Relaxed structures: I-42d CuBSe2(101) on F-43m GaN(110)

3 cells of CuBSe2(101) on 6 of GaN(110), with [1-3-1] along [1-1-4]; the film is strained by +0.2% and −1.5% in the plane and +0.7% along its normal. The learned potential PET-MAD placed the film on the substrate, for up to three pairs of terminations. DFT then relaxed up to 6 Å on each side of the interface, with the rest of the substrate held and the rest of the film rigid, and the same atoms of each slab alone.

The interface (24 B, 24 Cu, 72 Ga, 72 N and 48 Se atoms), relaxed in r2SCAN+rVV10:
240
Lattice="3.1795 8.993 0 -9.5386 0 0 0 0 50.4" pbc="T T F"
N -6.356 3.362 6.846
N -3.177 3.362 6.846
N 0.003 3.362 6.846
N -6.356 7.858 6.846
N -3.177 7.858 6.846
N 0.003 7.858 6.846
Ga -7.947 2.466 7.074
Ga -4.767 2.466 7.074
Ga -1.588 2.466 7.074
Ga -4.767 6.962 7.074
Ga -1.588 6.962 7.074
Ga 1.592 6.962 7.074
Ga -6.357 0.015 8.404
Ga -3.177 0.015 8.404
Ga 0.002 0.015 8.404
N -7.947 1.116 8.444
N -4.768 1.116 8.444
N -1.588 1.116 8.444
Ga -6.357 4.512 8.404
Ga -3.178 4.512 8.404
Ga 0.002 4.512 8.404
N -4.768 5.612 8.444
N -1.588 5.612 8.444
N 1.591 5.612 8.444
N -6.358 3.382 10.029
N -3.179 3.382 10.029
N 0.001 3.382 10.029
N -6.358 7.878 10.029
N -3.179 7.878 10.029
N 0.001 7.878 10.029
Ga -7.948 2.258 10.056
Ga -4.768 2.258 10.056
Ga -1.589 2.258 10.056
Ga -4.768 6.754 10.056
Ga -1.589 6.754 10.056
Ga 1.591 6.754 10.056
Ga -6.359 0 11.622
Ga -3.179 0 11.622
Ga 0 0 11.622
N -7.949 1.124 11.622
N -4.769 1.124 11.622
N -1.59 1.124 11.622
Ga -6.359 4.497 11.622
Ga -3.18 4.497 11.622
Ga 0 4.497 11.622
N -4.769 5.621 11.622
N -1.59 5.621 11.622
N 1.59 5.621 11.622
Ga -7.949 2.248 13.212
Ga -4.769 2.248 13.212
Ga -1.59 2.248 13.212
N -6.359 3.372 13.212
N -3.179 3.372 13.212
N 0 3.372 13.212
Ga -4.769 6.745 13.212
Ga -1.59 6.745 13.212
Ga 1.59 6.745 13.212
N -6.359 7.869 13.212
N -3.18 7.869 13.212
N 0 7.869 13.212
Ga -6.359 0 14.801
Ga -3.179 0 14.801
Ga 0 0 14.801
N -7.949 1.124 14.801
N -4.769 1.124 14.801
N -1.59 1.124 14.801
Ga -6.359 4.497 14.801
Ga -3.18 4.497 14.801
Ga 0 4.497 14.801
N -4.769 5.621 14.801
N -1.59 5.621 14.801
N 1.59 5.621 14.801
Ga -7.949 2.248 16.391
Ga -4.769 2.248 16.391
Ga -1.59 2.248 16.391
N -6.359 3.372 16.391
N -3.179 3.372 16.391
N 0 3.372 16.391
Ga -4.769 6.745 16.391
Ga -1.59 6.745 16.391
Ga 1.59 6.745 16.391
N -6.359 7.869 16.391
N -3.18 7.869 16.391
N 0 7.869 16.391
Ga -6.359 0 17.981
Ga -3.179 0 17.981
Ga 0 0 17.981
N -7.949 1.124 17.981
N -4.769 1.124 17.981
N -1.59 1.124 17.981
Ga -6.359 4.497 17.981
Ga -3.18 4.497 17.981
Ga 0 4.497 17.981
N -4.769 5.621 17.981
N -1.59 5.621 17.981
N 1.59 5.621 17.981
Ga -4.775 2.251 19.545
Ga -1.589 2.245 19.585
Ga -7.961 2.253 19.566
N -6.367 3.366 19.555
N -3.181 3.366 19.562
N -0.007 3.382 19.591
Ga -4.78 6.744 19.566
Ga -1.593 6.741 19.567
Ga 1.59 6.741 19.573
N -6.366 7.876 19.586
N -3.188 7.858 19.553
N 0 7.862 19.564
Ga -6.387 0.006 21.11
Ga -3.188 0.004 21.131
N -4.785 1.109 21.095
Ga -6.362 4.492 21.131
Ga -3.189 4.497 21.132
N -4.784 5.612 21.138
Ga -0.008 0.01 21.182
N -7.969 1.142 21.158
N -1.597 1.137 21.2
Ga -0.009 4.511 21.189
N -1.602 5.622 21.157
N 1.597 5.62 21.164
Ga -4.794 2.225 22.702
N -6.378 3.346 22.712
N -3.191 3.317 22.726
Ga -1.634 6.768 22.748
N -3.256 7.815 22.682
N 0.015 7.809 22.713
Ga -7.982 2.287 22.755
Ga -1.571 2.269 22.82
N -0.015 3.423 22.837
Ga -4.841 6.715 22.771
Ga 1.626 6.752 22.76
N -6.361 7.92 22.809
Ga -6.409 0.103 24.069
Ga -3.15 0.103 24.117
N -4.777 0.927 24.082
Ga -3.275 4.618 24.111
Ga -6.403 4.532 24.242
N -7.907 1.206 24.344
N -4.854 5.538 24.279
N -1.694 5.663 24.306
Ga -9.488 0.107 24.408
N -1.588 1.111 24.43
Ga -0.034 4.694 24.373
N 1.603 5.667 24.361
Cu -6.986 2.123 25.869
Cu 1.843 6.85 25.893
Cu -1.871 1.863 26.187
Cu -2.3 5.466 26.184
Se -4.668 2.134 26.427
Se -5.445 7.752 26.368
Se -0.386 4.084 26.705
Cu -5.952 5.605 27.21
Cu -1.647 8.86 27.176
Se 0.329 7.562 27.621
Se -8.244 1.694 27.876
Se -3.841 4.822 27.866
B 0.104 5.483 28.14
B -5.141 8.693 28.197
B -4.135 2.759 28.255
Se -2.224 1.847 28.575
Se -7.514 4.862 28.735
Se -3.224 7.955 28.718
B 1.074 8.867 29.239
B -7.41 2.866 29.338
B -3.103 5.986 29.374
Se -6.514 8.338 29.699
Se -5.444 2.416 29.767
Se -1.179 5.338 29.753
Cu -1.265 3.063 30.401
Cu -5.439 0.167 30.484
Cu -6.523 6.112 30.465
Se -0.031 8.648 31.021
Se -8.537 2.669 31.076
Se -4.268 5.693 31.072
Cu -8.779 0.395 31.631
Cu -4.54 3.393 31.631
Cu -0.3 6.39 31.631
Se -2.437 2.675 32.444
Se 1.803 5.673 32.444
Se -3.496 8.671 32.444
B -2.584 0.636 32.805
B -7.883 3.634 32.805
B -3.643 6.632 32.805
Se -6.034 2.87 33.388
Se -1.795 5.868 33.388
Se 2.445 8.866 33.388
B -5.933 0.875 33.975
B -1.693 3.873 33.975
B -6.992 6.87 33.975
Se -3.961 0.33 34.334
Se 0.279 3.327 34.334
Se -5.021 6.325 34.334
Cu 0.258 1.103 35.147
Cu -5.041 4.101 35.147
Cu -0.802 7.099 35.147
Se -7.043 0.602 35.72
Se -2.803 3.6 35.72
Se 1.436 6.598 35.72
Cu -3.076 1.323 36.291
Cu 1.164 4.32 36.291
Cu -4.136 7.318 36.291
Se -0.973 0.605 37.104
Se -6.272 3.603 37.104
Se -2.033 6.601 37.104
B -6.419 1.564 37.466
B -2.179 4.561 37.466
B 2.06 7.559 37.466
Se -4.57 0.8 38.048
Se -0.331 3.798 38.048
Se -5.63 6.795 38.048
B -0.228 1.793 38.626
B -5.527 4.79 38.626
B -1.288 7.788 38.626
Se -7.799 1.261 38.992
Se -3.56 4.259 38.992
Se 0.679 7.257 38.992
Cu -3.558 2.04 39.811
Cu 0.681 5.038 39.811
Cu -4.618 8.035 39.811
Se -1.319 1.509 40.364
Se -6.618 4.507 40.364
Se -2.379 7.505 40.364
Cu -7.005 2.263 40.986
Cu -2.766 5.261 40.986
Cu 1.473 8.258 40.986
Se -4.885 1.519 41.704
Se -0.646 4.516 41.704
Se -5.945 7.514 41.704
B -0.657 2.412 42.124
B -5.956 5.409 42.124
B -1.717 8.407 42.124
B -3.752 2.784 42.679
B 0.488 5.782 42.679
B -4.812 8.78 42.679
Se -8.382 1.734 42.864
Se -4.143 4.731 42.864
Se 0.097 7.729 42.864
Se -2.101 2.147 43.555
Se -7.4 5.144 43.555
Se -3.161 8.142 43.555

The strained slab of I-42d CuBSe2(101) alone (24 B, 24 Cu and 48 Se atoms), relaxed in r2SCAN+rVV10:
96
Lattice="3.1795 8.993 0 -9.5386 0 0 0 0 30.72" pbc="T T F"
Se -4.305 1.901 6.69
Se -0.066 4.898 6.69
Se -5.365 7.896 6.69
Cu -6.493 1.768 6.938
Cu -2.254 4.765 6.937
Cu 1.986 7.763 6.937
Cu -0.725 2.856 7.704
Cu -6.025 5.854 7.704
Cu -1.785 8.852 7.704
Se -8.254 1.725 8.305
Se -4.014 4.723 8.305
Se 0.225 7.721 8.305
B -4.12 2.64 8.607
B 0.119 5.638 8.607
B -5.18 8.636 8.607
Se -2.236 1.929 9.221
Se -7.535 4.927 9.221
Se -3.296 7.925 9.221
B -7.418 2.93 9.809
B -3.179 5.928 9.809
B 1.061 8.925 9.81
Se -5.462 2.371 10.173
Se -1.222 5.369 10.173
Se -6.522 8.366 10.173
Cu -5.476 0.149 10.97
Cu -1.237 3.147 10.97
Cu -6.536 6.145 10.97
Se -8.539 2.66 11.548
Se -4.3 5.658 11.548
Se -0.06 8.655 11.548
Cu -8.808 0.378 12.113
Cu -4.569 3.376 12.113
Cu -0.329 6.373 12.113
Se -2.466 2.658 12.925
Se 1.774 5.656 12.925
Se -3.525 8.654 12.925
B -2.613 0.619 13.287
B -7.912 3.617 13.287
B -3.672 6.615 13.287
Se -6.063 2.853 13.87
Se -1.824 5.851 13.87
Se 2.415 8.848 13.87
B -5.962 0.858 14.457
B -1.722 3.856 14.457
B -7.021 6.853 14.457
Se -3.99 0.313 14.816
Se 0.25 3.31 14.816
Se -5.05 6.308 14.816
Cu 0.229 1.086 15.629
Cu -5.07 4.084 15.629
Cu -0.831 7.082 15.629
Se -7.071 0.585 16.202
Se -2.832 3.583 16.202
Se 1.407 6.581 16.202
Cu -3.105 1.306 16.773
Cu 1.135 4.303 16.773
Cu -4.165 7.301 16.773
Se -1.002 0.588 17.586
Se -6.301 3.586 17.586
Se -2.062 6.584 17.586
B -6.448 1.547 17.948
B -2.208 4.545 17.948
B 2.031 7.542 17.948
Se -4.599 0.783 18.53
Se -0.36 3.781 18.53
Se -5.659 6.778 18.53
B -0.257 1.776 19.108
B -5.556 4.773 19.108
B -1.317 7.771 19.108
Se -7.828 1.244 19.474
Se -3.589 4.242 19.474
Se 0.65 7.24 19.474
Cu -3.587 2.023 20.293
Cu 0.652 5.021 20.293
Cu -4.647 8.018 20.293
Se -1.348 1.492 20.846
Se -6.647 4.49 20.846
Se -2.408 7.488 20.846
Cu -7.034 2.246 21.468
Cu -2.795 5.244 21.468
Cu 1.444 8.241 21.468
Se -4.914 1.502 22.186
Se -0.675 4.499 22.186
Se -5.974 7.497 22.186
B -0.686 2.395 22.606
B -5.985 5.392 22.606
B -1.746 8.39 22.606
B -3.781 2.767 23.16
B 0.459 5.765 23.16
B -4.841 8.763 23.16
Se -8.411 1.717 23.346
Se -4.172 4.714 23.346
Se 0.068 7.712 23.346
Se -2.13 2.13 24.038
Se -7.429 5.127 24.038
Se -3.189 8.125 24.038

The interface (24 B, 24 Cu, 72 Ga, 72 N and 48 Se atoms), relaxed in r2SCAN+rVV10:
240
Lattice="3.1795 8.993 0 -9.5386 0 0 0 0 50.4" pbc="T T F"
N -6.356 3.362 6.983
N -3.177 3.362 6.983
N 0.003 3.362 6.983
N -6.356 7.858 6.983
N -3.177 7.858 6.983
N 0.003 7.858 6.983
Ga -7.947 2.466 7.211
Ga -4.767 2.466 7.211
Ga -1.588 2.466 7.211
Ga -4.767 6.962 7.211
Ga -1.588 6.962 7.211
Ga 1.592 6.962 7.211
Ga -6.357 0.015 8.541
Ga -3.177 0.015 8.541
Ga 0.002 0.015 8.541
Ga -6.357 4.512 8.541
Ga -3.178 4.512 8.541
Ga 0.002 4.512 8.541
N -7.947 1.116 8.581
N -4.768 1.116 8.581
N -1.588 1.116 8.581
N -4.768 5.612 8.581
N -1.588 5.612 8.581
N 1.591 5.612 8.581
Ga -7.948 2.258 10.193
Ga -4.768 2.258 10.193
Ga -1.589 2.258 10.193
N -6.358 3.382 10.166
N -3.179 3.382 10.166
N 0.001 3.382 10.166
Ga -4.768 6.754 10.193
Ga -1.589 6.754 10.193
Ga 1.591 6.754 10.193
N -6.358 7.878 10.166
N -3.179 7.878 10.166
N 0.001 7.878 10.166
Ga -6.359 0 11.759
Ga -3.179 0 11.759
Ga 0 0 11.759
N -7.949 1.124 11.759
N -4.769 1.124 11.759
N -1.59 1.124 11.759
Ga -6.359 4.497 11.759
Ga -3.18 4.497 11.759
Ga 0 4.497 11.759
N -4.769 5.621 11.759
N -1.59 5.621 11.759
N 1.59 5.621 11.759
Ga -7.949 2.248 13.348
Ga -4.769 2.248 13.348
Ga -1.59 2.248 13.348
N -6.359 3.372 13.348
N -3.179 3.372 13.348
N 0 3.372 13.348
Ga -4.769 6.745 13.348
Ga -1.59 6.745 13.348
Ga 1.59 6.745 13.348
N -6.359 7.869 13.348
N -3.18 7.869 13.348
N 0 7.869 13.348
Ga -6.359 0 14.938
Ga -3.179 0 14.938
Ga 0 0 14.938
N -7.949 1.124 14.938
N -4.769 1.124 14.938
N -1.59 1.124 14.938
Ga -6.359 4.497 14.938
Ga -3.18 4.497 14.938
Ga 0 4.497 14.938
N -4.769 5.621 14.938
N -1.59 5.621 14.938
N 1.59 5.621 14.938
Ga -7.949 2.248 16.528
Ga -4.769 2.248 16.528
Ga -1.59 2.248 16.528
N -6.359 3.372 16.528
N -3.179 3.372 16.528
N 0 3.372 16.528
Ga -4.769 6.745 16.528
Ga -1.59 6.745 16.528
Ga 1.59 6.745 16.528
N -6.359 7.869 16.528
N -3.18 7.869 16.528
N 0 7.869 16.528
Ga -6.359 0 18.118
Ga -3.179 0 18.118
Ga 0 0 18.118
N -7.949 1.124 18.118
N -4.769 1.124 18.118
N -1.59 1.124 18.118
Ga -6.359 4.497 18.118
Ga -3.18 4.497 18.118
Ga 0 4.497 18.118
N -4.769 5.621 18.118
N -1.59 5.621 18.118
N 1.59 5.621 18.118
Ga -7.953 2.238 19.727
Ga -4.767 2.253 19.676
Ga -1.593 2.253 19.681
N -6.37 3.368 19.702
N -3.176 3.377 19.68
N 0.005 3.386 19.741
Ga -1.587 6.745 19.721
Ga 1.587 6.746 19.721
Ga -4.776 6.751 19.681
N -6.363 7.86 19.691
N -3.185 7.862 19.711
N 0.001 7.859 19.715
N -4.785 1.083 21.207
N -1.579 1.099 21.217
Ga -3.195 4.542 21.244
N -4.78 5.64 21.234
N -7.969 1.091 21.349
Ga -6.362 4.523 21.267
Ga 0.015 4.537 21.323
N -1.584 5.643 21.347
Ga -3.18 8.965 21.305
Ga 0 8.977 21.315
Ga 3.16 8.953 21.284
N 1.594 5.657 21.368
Ga -4.797 2.267 22.736
Ga -1.583 2.311 22.749
N -3.189 3.332 22.698
N -6.426 3.36 22.819
Ga -7.961 2.255 22.898
Ga -4.751 6.664 22.915
N -6.339 7.812 22.894
N -3.184 7.833 22.943
N 0.04 3.431 22.954
Ga -1.594 6.731 22.984
Ga 1.573 6.769 22.991
N -0.006 7.849 22.978
N -1.546 1.257 24.231
Ga -0.096 0.097 24.316
N -4.731 1.214 24.254
N -4.744 5.405 24.268
Ga -6.137 0.048 24.409
Ga -3.128 0.286 24.396
Ga -3.361 4.115 24.425
Ga -6.347 4.536 24.364
N -7.924 1.006 24.621
Ga -0.047 4.45 24.599
N -1.652 5.503 24.555
N 1.555 5.592 24.84
B -7.681 1.457 25.949
Se -6.384 2.877 26.158
Se -2.528 5.832 26.233
B 1.803 6.185 26.226
Se 1.848 8.297 26.184
B -2.769 3.738 26.405
Se -0.842 2.897 26.749
Se -1.561 8.697 26.734
Se -5.884 5.837 27.111
B -0.662 0.815 27.526
B -1.381 6.877 27.542
Se -8.199 0.524 27.705
B -5.827 3.956 27.798
Se 0.453 6.093 27.893
Se -3.884 3.314 28.061
Cu -4.003 1.021 28.568
Cu 0.212 3.892 28.619
Cu -4.876 7.266 28.692
Se -1.737 0.586 29.252
Se -2.677 6.636 29.25
Se -7.034 3.558 29.373
Cu -7.27 1.239 29.791
Cu 1.25 7.265 29.792
Cu -2.956 4.399 29.91
Se -5.138 0.581 30.624
Se -6.174 6.607 30.637
Se -0.904 3.569 30.652
B -1.065 1.536 31.006
B -6.356 4.55 31.029
B -2.101 7.551 31.017
Se -8.737 0.783 31.589
Se -4.497 3.78 31.589
Se -0.258 6.778 31.589
B -4.396 1.785 32.176
B -0.156 4.783 32.176
B -5.456 7.781 32.176
Se -2.424 1.24 32.535
Se -7.723 4.238 32.535
Se -3.484 7.235 32.535
Cu -7.744 2.014 33.348
Cu -3.504 5.011 33.348
Cu 0.735 8.009 33.348
Se -5.506 1.513 33.921
Se -1.266 4.51 33.921
Se -6.566 7.508 33.921
Cu -1.539 2.233 34.492
Cu -6.838 5.231 34.492
Cu -2.599 8.228 34.492
Se -8.974 1.516 35.305
Se -4.735 4.513 35.305
Se -0.496 7.511 35.305
B -4.882 2.474 35.667
B -0.643 5.472 35.667
B -5.942 8.47 35.667
Se -3.033 1.71 36.249
Se 1.206 4.708 36.249
Se -4.093 7.706 36.249
B -8.231 2.713 36.836
B -3.992 5.71 36.836
B 0.248 8.708 36.836
Se -6.259 2.167 37.195
Se -2.02 5.165 37.195
Se 2.22 8.163 37.195
Cu -2.04 2.941 38.008
Cu -7.339 5.939 38.008
Cu -3.1 8.937 38.008
Se 0.2 2.436 38.574
Se -5.099 5.433 38.574
Se -0.86 8.431 38.574
Cu -0.069 0.163 39.134
Cu -5.368 3.16 39.134
Cu -1.129 6.158 39.134
Se -3.282 2.433 39.962
Se 0.957 5.43 39.962
Se -4.342 8.428 39.962
B -3.408 0.398 40.313
B 0.832 3.396 40.313
B -4.468 6.393 40.313
Se -6.85 2.624 40.882
Se -2.611 5.621 40.882
Se 1.628 8.619 40.882
B -6.811 0.622 41.527
B -2.571 3.619 41.527
B 1.668 6.617 41.527
Se -4.809 0.009 41.822
Se -0.57 3.006 41.822
Se -5.869 6.004 41.822
Cu -0.169 0.743 42.403
Cu -5.468 3.741 42.403
Cu -1.228 6.738 42.403
Cu -4.203 1.676 43.173
Cu 0.036 4.674 43.173
Cu -5.263 7.671 43.173
Se -7.584 0.695 43.442
Se -3.345 3.693 43.442
Se 0.894 6.69 43.442

The strained slab of I-42d CuBSe2(101) alone (24 B, 24 Cu and 48 Se atoms), relaxed in r2SCAN+rVV10:
96
Lattice="3.1795 8.993 0 -9.5386 0 0 0 0 30.72" pbc="T T F"
Se -6.624 2.623 6.696
Se -2.385 5.621 6.697
Se 1.854 8.618 6.696
Se -0.66 2.829 7.376
Se -5.959 5.827 7.376
Se -1.719 8.825 7.376
B -6.594 0.866 7.609
B -2.354 3.863 7.609
B 1.885 6.861 7.609
B -0.625 0.904 8.123
B -5.924 3.902 8.123
B -1.685 6.9 8.123
Se -8.182 0.216 8.541
Se -3.943 3.214 8.541
Se 0.296 6.211 8.541
Cu -3.946 0.975 9.241
Cu 0.293 3.973 9.241
Cu -5.007 6.971 9.24
Se -1.692 0.587 9.876
Se -6.991 3.585 9.876
Se -2.752 6.582 9.876
Cu -7.24 1.287 10.409
Cu -3.001 4.285 10.409
Cu 1.238 7.282 10.409
Se -5.144 0.557 11.241
Se -0.905 3.554 11.241
Se -6.204 6.552 11.241
B -1.065 1.522 11.61
B -6.364 4.519 11.61
B -2.124 7.517 11.61
Se -8.742 0.76 12.186
Se -4.503 3.757 12.186
Se -0.263 6.755 12.186
B -4.401 1.762 12.773
B -0.161 4.76 12.773
B -5.461 7.758 12.773
Se -2.429 1.217 13.132
Se -7.728 4.215 13.132
Se -3.489 7.212 13.132
Cu -7.749 1.99 13.945
Cu -3.509 4.988 13.945
Cu 0.73 7.986 13.945
Se -5.511 1.49 14.518
Se -1.271 4.487 14.518
Se -6.571 7.485 14.518
Cu -1.544 2.21 15.089
Cu -6.843 5.207 15.089
Cu -2.604 8.205 15.089
Se -8.979 1.492 15.902
Se -4.74 4.49 15.902
Se -0.501 7.488 15.902
B -4.887 2.451 16.264
B -0.648 5.449 16.264
B -5.947 8.447 16.264
Se -3.039 1.687 16.847
Se 1.201 4.685 16.847
Se -4.098 7.683 16.847
B -8.236 2.69 17.433
B -3.997 5.687 17.433
B 0.243 8.685 17.433
Se -6.264 2.144 17.793
Se -2.025 5.142 17.793
Se 2.214 8.14 17.793
Cu -2.045 2.918 18.606
Cu -7.345 5.916 18.606
Cu -3.105 8.913 18.606
Se 0.195 2.413 19.171
Se -5.105 5.41 19.171
Se -0.865 8.408 19.171
Cu -0.074 0.14 19.732
Cu -5.373 3.137 19.732
Cu -1.134 6.135 19.732
Se -3.287 2.41 20.559
Se 0.952 5.407 20.559
Se -4.347 8.405 20.559
B -3.413 0.375 20.91
B 0.827 3.373 20.91
B -4.473 6.37 20.91
Se -6.856 2.601 21.48
Se -2.616 5.598 21.48
Se 1.623 8.596 21.48
B -6.816 0.599 22.124
B -2.577 3.596 22.124
B 1.663 6.594 22.124
Se -0.575 2.983 22.42
Se -5.874 5.981 22.42
Se -1.635 8.979 22.42
Cu -0.174 0.72 23
Cu -5.473 3.717 23
Cu -1.234 6.715 23
Cu -4.208 1.653 23.77
Cu 0.031 4.651 23.77
Cu -5.268 7.648 23.77
Se -7.589 0.672 24.039
Se -3.35 3.67 24.039
Se 0.889 6.667 24.039
